Relaxed point defects in PbZn7Mg24O32 (Pm-3m)

Each is one defect in a periodic cell, named by the atoms that it adds and removes. Nearby atoms may have rearranged, and its site needn't be the most stable one. Unless it was free, the lattice is the bulk crystal's, which may come from another functional.

Pb in place of one Zn atom (Mg48O64Pb3Zn13, charge +2), loosely relaxed in r2SCAN:
128
Lattice="8.5446 8.5446 0 8.5446 0 -8.5446 0 8.5446 -8.5446" pbc="T T T"
O 10.687 10.686 -14.951
O 12.815 12.815 -14.98
O 14.946 14.946 -14.952
O 8.543 8.545 -14.76
O 8.546 6.364 -12.821
Mg 6.47 6.472 -12.823
O 6.363 8.548 -12.821
Zn 8.543 8.544 -12.819
O 10.723 8.541 -12.821
Mg 10.616 10.617 -12.821
O 8.54 10.724 -12.821
O 12.816 10.657 -12.822
O 10.656 12.815 -12.822
Pb 12.815 12.816 -12.821
O 14.975 12.817 -12.821
O 12.815 14.975 -12.821
O 8.543 8.543 -10.88
O 8.548 4.272 -10.731
O 6.399 6.4 -10.693
Mg 8.555 6.357 -10.736
O 10.677 6.41 -10.684
O 4.271 8.548 -10.731
Mg 10.73 8.532 -10.736
O 12.815 8.54 -10.731
Mg 6.356 8.556 -10.736
O 6.409 10.678 -10.683
Mg 8.531 10.731 -10.736
O 10.686 10.687 -10.69
O 14.948 10.684 -10.691
O 8.54 12.816 -10.731
O 12.817 12.817 -10.663
O 10.684 14.948 -10.691
Mg 6.471 4.271 -10.621
Mg 4.269 6.471 -10.622
Mg 12.816 10.617 -10.623
Mg 10.616 12.817 -10.623
O 10.723 4.271 -8.554
Mg 10.731 6.357 -8.564
O 12.817 6.363 -8.553
O 4.27 10.725 -8.554
Mg 6.356 10.731 -8.562
O 6.363 12.817 -8.553
Mg 6.356 2.187 -8.536
O 8.546 2.33 -8.547
Zn 4.272 4.272 -8.496
O 6.363 4.272 -8.544
Zn 8.543 4.271 -8.55
O 8.541 6.213 -8.55
Mg 2.187 6.356 -8.536
O 4.272 6.363 -8.545
Mg 6.358 6.358 -8.537
O 2.331 8.547 -8.548
Zn 4.272 8.544 -8.549
O 6.212 8.54 -8.549
Pb 8.544 8.545 -8.548
O 10.875 8.546 -8.55
Zn 12.817 8.545 -8.55
O 14.758 8.541 -8.547
Mg 10.729 10.729 -8.535
O 12.815 10.725 -8.545
O 8.546 10.876 -8.549
Zn 8.543 12.817 -8.549
O 10.724 12.816 -8.546
O 8.541 14.758 -8.548
Mg 10.615 4.271 -6.477
Mg 12.817 6.471 -6.476
Mg 4.272 10.616 -6.477
Mg 6.47 12.818 -6.476
Mg 6.357 0.012 -6.362
Mg 4.27 2.145 -6.403
O 6.409 2.134 -6.415
Mg 8.531 2.187 -6.362
Mg 2.145 4.271 -6.403
O 4.271 4.271 -6.397
Mg 6.397 4.272 -6.402
O 8.538 4.272 -6.368
Mg 0.012 6.358 -6.362
O 2.133 6.409 -6.415
Mg 4.272 6.397 -6.402
O 6.409 6.41 -6.415
Mg 8.531 6.359 -6.363
O 10.687 6.402 -6.408
Mg 2.186 8.531 -6.362
O 4.271 8.539 -6.367
Mg 6.358 8.531 -6.363
O 12.815 8.548 -6.367
Mg 10.728 8.559 -6.363
O 6.402 10.687 -6.408
Mg 8.558 10.729 -6.363
O 10.679 10.679 -6.414
O 8.547 12.817 -6.367
O 8.543 8.544 -6.22
Zn 4.271 0.053 -4.277
Mg 2.145 2.145 -4.277
Mg 6.397 2.146 -4.277
O 4.271 2.151 -4.277
Zn 0.052 4.272 -4.276
O 2.151 4.271 -4.277
Zn 4.271 4.272 -4.277
O 6.391 4.272 -4.277
Zn 8.49 4.272 -4.277
Mg 2.144 6.398 -4.277
O 4.271 6.392 -4.277
Mg 6.397 6.398 -4.277
O 8.538 6.366 -4.276
Mg 10.615 6.472 -4.277
Zn 4.271 8.491 -4.277
O 6.365 8.539 -4.276
Zn 8.543 8.544 -4.274
O 10.721 8.549 -4.276
Mg 6.47 10.616 -4.278
O 8.548 10.722 -4.276
O 8.544 8.543 -2.33
Mg 2.184 0.014 -2.19
Mg 4.271 2.145 -2.151
Mg 0.013 2.185 -2.19
Mg 2.145 4.272 -2.151
O 4.272 4.272 -2.156
Mg 6.398 4.271 -2.151
Mg 4.27 6.399 -2.15
Mg 8.528 6.358 -2.191
Mg 6.357 8.528 -2.191
O 2.134 2.135 -2.139
O 6.407 6.408 -2.14
Zn 4.271 4.272 -0.058
Mg 2.184 2.185 -0.017
Mg 6.358 6.358 -0.018
Pb 8.544 8.544 -0.001

Pb in place of one Zn atom (Mg48O64Pb3Zn13, charge +1, atomic moments summing to 1 μB), loosely relaxed in r2SCAN:
128
Lattice="8.5446 8.5446 0 8.5446 0 -8.5446 0 8.5446 -8.5446" pbc="T T T"
O 12.816 12.816 -15.092
O 10.681 10.683 -14.956
O 14.95 14.949 -14.956
O 8.543 8.544 -14.766
O 8.557 6.379 -12.822
Mg 6.46 6.461 -12.822
Zn 8.543 8.544 -12.82
O 10.708 8.53 -12.821
O 6.378 8.558 -12.822
O 12.815 10.546 -12.822
Mg 10.625 10.626 -12.822
O 8.529 10.709 -12.822
O 10.545 12.815 -12.821
Pb 12.816 12.817 -12.819
O 15.086 12.817 -12.822
O 12.816 15.087 -12.822
O 8.544 8.544 -10.876
O 8.557 4.271 -10.717
O 6.406 6.407 -10.687
Mg 8.555 6.356 -10.737
O 10.678 6.409 -10.683
Mg 10.732 8.533 -10.736
O 12.816 8.529 -10.717
O 4.27 8.558 -10.717
Mg 6.355 8.556 -10.738
O 6.409 10.679 -10.682
Mg 8.532 10.732 -10.737
O 10.681 10.682 -10.688
O 14.949 10.683 -10.685
O 8.529 12.817 -10.716
O 10.682 14.95 -10.686
Mg 6.46 4.273 -10.632
Mg 4.272 6.461 -10.632
Mg 12.815 10.626 -10.631
Mg 10.626 12.816 -10.631
O 12.815 12.816 -10.551
O 10.71 4.271 -8.564
Mg 10.731 6.356 -8.56
O 12.816 6.377 -8.564
O 4.271 10.71 -8.564
Mg 6.355 10.732 -8.559
O 6.377 12.817 -8.564
Mg 6.355 2.188 -8.536
O 8.546 2.327 -8.548
Zn 4.271 4.272 -8.495
O 6.377 4.272 -8.535
Zn 8.543 4.272 -8.549
O 8.541 6.216 -8.55
Mg 2.187 6.356 -8.537
O 4.272 6.377 -8.535
Mg 6.357 6.357 -8.538
O 2.328 8.546 -8.549
Zn 4.273 8.544 -8.549
O 6.217 8.542 -8.55
Pb 8.545 8.544 -8.545
O 10.871 8.546 -8.55
Zn 12.816 8.544 -8.549
O 14.76 8.542 -8.549
Mg 10.73 10.73 -8.538
O 12.815 10.711 -8.534
O 8.546 10.872 -8.549
Zn 8.544 12.817 -8.549
O 10.71 12.816 -8.534
O 8.541 14.761 -8.549
Mg 10.624 4.272 -6.468
Mg 12.817 6.463 -6.468
Mg 4.27 10.625 -6.468
Mg 6.462 12.816 -6.467
Mg 6.356 0.01 -6.362
Mg 4.27 2.143 -6.405
O 6.408 2.133 -6.413
Mg 8.532 2.188 -6.362
Mg 2.142 4.272 -6.405
O 4.271 4.272 -6.395
Mg 6.4 4.271 -6.406
O 8.528 4.272 -6.382
Mg 0.01 6.356 -6.362
O 2.133 6.41 -6.414
Mg 4.271 6.401 -6.406
O 6.408 6.407 -6.414
Mg 8.531 6.358 -6.362
O 10.682 6.406 -6.41
Mg 2.187 8.534 -6.362
O 4.272 8.529 -6.382
Mg 6.358 8.531 -6.362
Mg 10.73 8.557 -6.362
O 12.816 8.559 -6.381
O 6.405 10.681 -6.41
Mg 8.555 10.73 -6.362
O 10.678 10.68 -6.414
O 8.558 12.816 -6.382
O 8.543 8.544 -6.221
Zn 4.271 0.053 -4.276
Mg 2.142 2.142 -4.277
Mg 6.4 2.142 -4.276
O 4.271 2.153 -4.276
Zn 0.052 4.272 -4.276
O 2.152 4.272 -4.276
Zn 4.271 4.272 -4.276
O 6.39 4.272 -4.277
Zn 8.489 4.271 -4.276
Mg 2.141 6.401 -4.276
O 4.271 6.391 -4.277
Mg 6.4 6.401 -4.277
O 8.528 6.379 -4.277
Mg 10.624 6.463 -4.275
Zn 4.271 8.49 -4.276
O 6.378 8.529 -4.277
Zn 8.543 8.544 -4.273
O 10.709 8.559 -4.277
Mg 6.462 10.625 -4.275
O 8.558 10.71 -4.277
O 8.543 8.544 -2.327
Mg 2.185 0.011 -2.192
Mg 0.01 2.186 -2.192
O 4.271 4.272 -2.158
Mg 8.532 6.358 -2.192
Mg 6.357 8.533 -2.192
O 2.134 2.135 -2.141
Mg 4.271 2.142 -2.148
Mg 2.141 4.271 -2.148
Mg 6.401 4.273 -2.148
Mg 4.271 6.401 -2.148
O 6.408 6.409 -2.14
Zn 4.271 4.272 -0.058
Mg 2.185 2.186 -0.017
Mg 6.357 6.358 -0.016
Pb 8.543 8.545 -0.007

One Pb vacancy (Mg96O128Pb3Zn28, charge -2), relaxed in r2SCAN:
255
Lattice="8.5446 -8.5446 -8.5446 8.5446 8.5446 -8.5446 8.5446 -8.5446 8.5446" pbc="T T T"
Mg 15.012 0 -15.013
O 12.818 -2.153 -12.818
O 17.089 -2.172 -12.829
Mg 14.958 -2.131 -12.844
Zn 12.841 0 -12.841
O 14.917 0 -12.829
O 12.818 2.153 -12.818
Mg 17.089 -2.186 -10.754
Mg 14.904 0 -10.754
Mg 10.676 -4.3 -10.676
O 12.816 -4.274 -10.698
Mg 14.94 -4.272 -10.694
O 17.089 -4.269 -10.73
Mg 19.238 -4.272 -10.694
O 10.677 -2.135 -10.677
Mg 12.817 -2.149 -10.694
O 14.957 -2.132 -10.68
Mg 10.742 0 -10.742
O 12.82 0 -10.729
O 10.677 2.135 -10.677
Mg 12.817 2.149 -10.694
Mg 10.676 4.299 -10.676
Mg 10.622 -6.468 -8.544
O 12.805 -6.373 -8.545
Mg 14.88 -6.359 -8.545
Mg 19.298 -6.359 -8.545
O 21.374 -6.373 -8.545
O 8.545 -6.306 -8.545
O 17.089 -6.214 -8.545
Zn 8.545 -4.341 -8.545
O 10.716 -4.285 -8.545
Zn 12.793 -4.296 -8.545
O 14.904 -4.276 -8.545
Zn 17.089 -4.272 -8.545
O 19.275 -4.276 -8.545
O 8.545 -2.351 -8.545
O 17.089 -2.331 -8.545
Mg 10.73 -2.209 -8.545
O 12.814 -2.185 -8.545
Mg 14.892 -2.198 -8.545
Pb 8.545 0 -8.545
O 10.875 0 -8.545
Zn 12.817 0 -8.545
O 14.758 0 -8.545
Mg 10.73 2.209 -8.545
O 12.814 2.185 -8.545
O 8.545 2.351 -8.545
Zn 8.545 4.341 -8.545
O 10.717 4.285 -8.545
O 8.545 6.306 -8.545
Mg 10.622 -8.545 -6.468
Mg 8.545 -6.468 -6.468
Mg 8.545 6.468 -6.468
O 12.805 -8.545 -6.373
Mg 14.88 -8.545 -6.359
Mg 19.298 -8.545 -6.359
O 21.374 -8.545 -6.373
O 6.411 -6.411 -6.411
O 10.679 -6.411 -6.411
Mg 12.79 -6.413 -6.413
O 14.954 -6.412 -6.412
O 19.224 -6.412 -6.412
Mg 21.389 -6.413 -6.413
Mg 6.413 -4.3 -6.413
O 8.545 -4.285 -6.373
Mg 10.676 -4.3 -6.413
O 12.816 -4.274 -6.391
Mg 14.94 -4.272 -6.396
O 17.089 -4.269 -6.359
Mg 19.239 -4.272 -6.395
Mg 8.545 -2.209 -6.359
O 6.412 -2.135 -6.412
O 10.677 -2.135 -6.412
Mg 12.817 -2.149 -6.396
O 14.957 -2.133 -6.409
O 12.82 0 -6.36
O 6.412 2.135 -6.412
O 10.677 2.135 -6.412
Mg 12.817 2.149 -6.395
Mg 8.545 2.209 -6.359
Mg 6.413 4.3 -6.413
O 8.545 4.285 -6.373
Mg 10.676 4.3 -6.413
O 6.411 6.411 -6.411
O 8.545 -8.545 -6.306
Mg 17.089 -6.347 -6.347
Mg 17.089 -2.186 -6.336
Mg 6.347 0 -6.347
Mg 10.742 0 -6.347
Mg 14.904 0 -6.336
O 17.089 -8.545 -6.214
O 8.545 0 -6.214
Mg 10.676 -10.676 -4.3
O 12.816 -10.698 -4.274
Mg 14.94 -10.694 -4.272
O 17.089 -10.729 -4.269
Mg 19.239 -10.694 -4.272
Zn 8.545 -8.545 -4.341
O 10.717 -8.545 -4.285
Zn 12.793 -8.545 -4.296
O 14.904 -8.545 -4.276
Zn 17.089 -8.545 -4.272
O 19.274 -8.545 -4.275
Mg 6.413 -6.413 -4.3
O 8.545 -6.373 -4.285
Mg 10.676 -6.413 -4.3
O 12.816 -6.392 -4.274
Mg 14.94 -6.395 -4.272
O 17.089 -6.36 -4.269
Mg 19.238 -6.396 -4.272
Zn 4.272 -4.272 -4.272
O 6.391 -4.274 -4.274
Zn 8.545 -4.296 -4.296
O 10.698 -4.274 -4.274
Zn 12.817 -4.272 -4.272
O 14.936 -4.271 -4.271
O 19.243 -4.271 -4.271
O 4.271 -2.153 -4.271
O 8.545 -2.185 -4.276
O 12.818 -2.153 -4.271
O 17.089 -2.172 -4.26
Mg 6.395 -2.149 -4.272
Mg 10.694 -2.149 -4.272
O 6.36 0 -4.269
Zn 8.545 0 -4.272
O 10.729 0 -4.269
O 14.917 0 -4.26
Mg 6.395 2.149 -4.272
Mg 10.694 2.149 -4.272
O 4.271 2.153 -4.271
O 8.545 2.185 -4.275
O 12.818 2.153 -4.271
Zn 4.272 4.272 -4.272
O 6.391 4.274 -4.274
Zn 8.545 4.296 -4.296
O 10.698 4.273 -4.273
Zn 17.089 -4.248 -4.248
Mg 14.958 -2.131 -4.245
Zn 4.249 0 -4.249
Zn 12.841 0 -4.248
O 8.545 -8.545 -2.35
O 17.089 -8.545 -2.331
O 8.545 0 -2.331
O 12.818 -12.818 -2.153
O 17.089 -12.829 -2.172
Mg 17.089 -10.754 -2.185
Mg 10.73 -8.545 -2.209
O 12.814 -8.545 -2.185
Mg 14.892 -8.545 -2.197
Mg 8.545 -6.359 -2.209
Mg 17.089 -6.336 -2.185
O 4.271 -4.271 -2.153
O 8.545 -4.276 -2.185
O 12.818 -4.271 -2.153
O 17.089 -4.26 -2.172
Mg 8.545 -2.198 -2.198
O 4.26 0 -2.172
Mg 6.336 0 -2.185
Mg 10.754 0 -2.185
O 12.829 0 -2.172
Mg 8.545 2.197 -2.198
Mg 14.958 -12.844 -2.131
O 10.677 -10.677 -2.135
Mg 12.817 -10.694 -2.149
O 14.957 -10.68 -2.132
O 6.412 -6.412 -2.135
O 10.677 -6.412 -2.135
Mg 12.817 -6.396 -2.149
O 14.957 -6.41 -2.133
Mg 6.395 -4.272 -2.149
Mg 10.694 -4.272 -2.149
Mg 14.958 -4.245 -2.131
O 2.134 -2.134 -2.134
Mg 4.245 -2.131 -2.131
O 6.41 -2.132 -2.133
O 10.68 -2.133 -2.133
Mg 12.845 -2.131 -2.131
O 14.956 -2.134 -2.134
Mg 17.089 -2.077 -2.077
Mg 2.077 0 -2.077
Mg 15.012 0 -2.077
O 2.134 2.133 -2.134
Mg 4.245 2.131 -2.131
O 6.409 2.133 -2.133
O 10.679 2.132 -2.132
Mg 12.844 2.131 -2.131
Mg 15.012 -15.012 0
Zn 12.841 -12.841 0
O 14.917 -12.829 0
Mg 14.904 -10.753 0
Mg 10.742 -10.742 0
O 12.82 -10.729 0
Pb 8.545 -8.545 0
O 10.875 -8.545 0
Zn 12.817 -8.545 0
O 14.758 -8.545 0
O 12.82 -6.36 0
Mg 6.347 -6.347 0
Mg 10.742 -6.347 0
Mg 14.904 -6.336 0
O 8.545 -6.214 0
O 6.359 -4.269 0
Zn 8.545 -4.272 0
O 10.73 -4.269 0
O 14.917 -4.26 0
Zn 4.248 -4.248 0
Zn 12.841 -4.248 0
O 8.545 -2.331 0
O 4.26 -2.172 0
Mg 6.336 -2.185 0
Mg 10.754 -2.186 0
O 12.829 -2.172 0
Mg 2.077 -2.077 0
Mg 15.012 -2.077 0
O 2.239 0 0
Zn 4.204 0 0
O 6.194 0 0
Pb 8.545 0 0
O 10.895 0 0
Zn 12.885 0 0
O 14.85 0 0
O 10.677 -10.677 2.135
Mg 12.817 -10.694 2.149
O 6.412 -6.412 2.135
O 10.677 -6.412 2.135
Mg 12.817 -6.396 2.149
Mg 6.396 -4.272 2.149
Mg 10.694 -4.272 2.149
O 2.134 -2.134 2.134
Mg 4.245 -2.131 2.131
O 6.41 -2.133 2.133
O 10.679 -2.132 2.132
Mg 12.844 -2.131 2.131
O 12.818 -12.818 2.153
Mg 10.73 -8.545 2.209
O 12.814 -8.545 2.185
Mg 8.545 -6.359 2.209
O 4.271 -4.271 2.153
O 8.545 -4.275 2.185
O 12.818 -4.271 2.153
Mg 8.545 -2.198 2.198
O 8.545 -8.545 2.35
Mg 10.676 -10.676 4.3
Zn 8.545 -8.545 4.341
O 10.717 -8.545 4.285
Mg 6.413 -6.413 4.3
O 8.545 -6.373 4.285
Mg 10.676 -6.413 4.3
Zn 4.272 -4.272 4.272
O 6.391 -4.274 4.274
Zn 8.545 -4.296 4.296
O 10.698 -4.274 4.274
O 8.545 -8.545 6.306
O 6.411 -6.411 6.411
Mg 8.544 -6.468 6.468
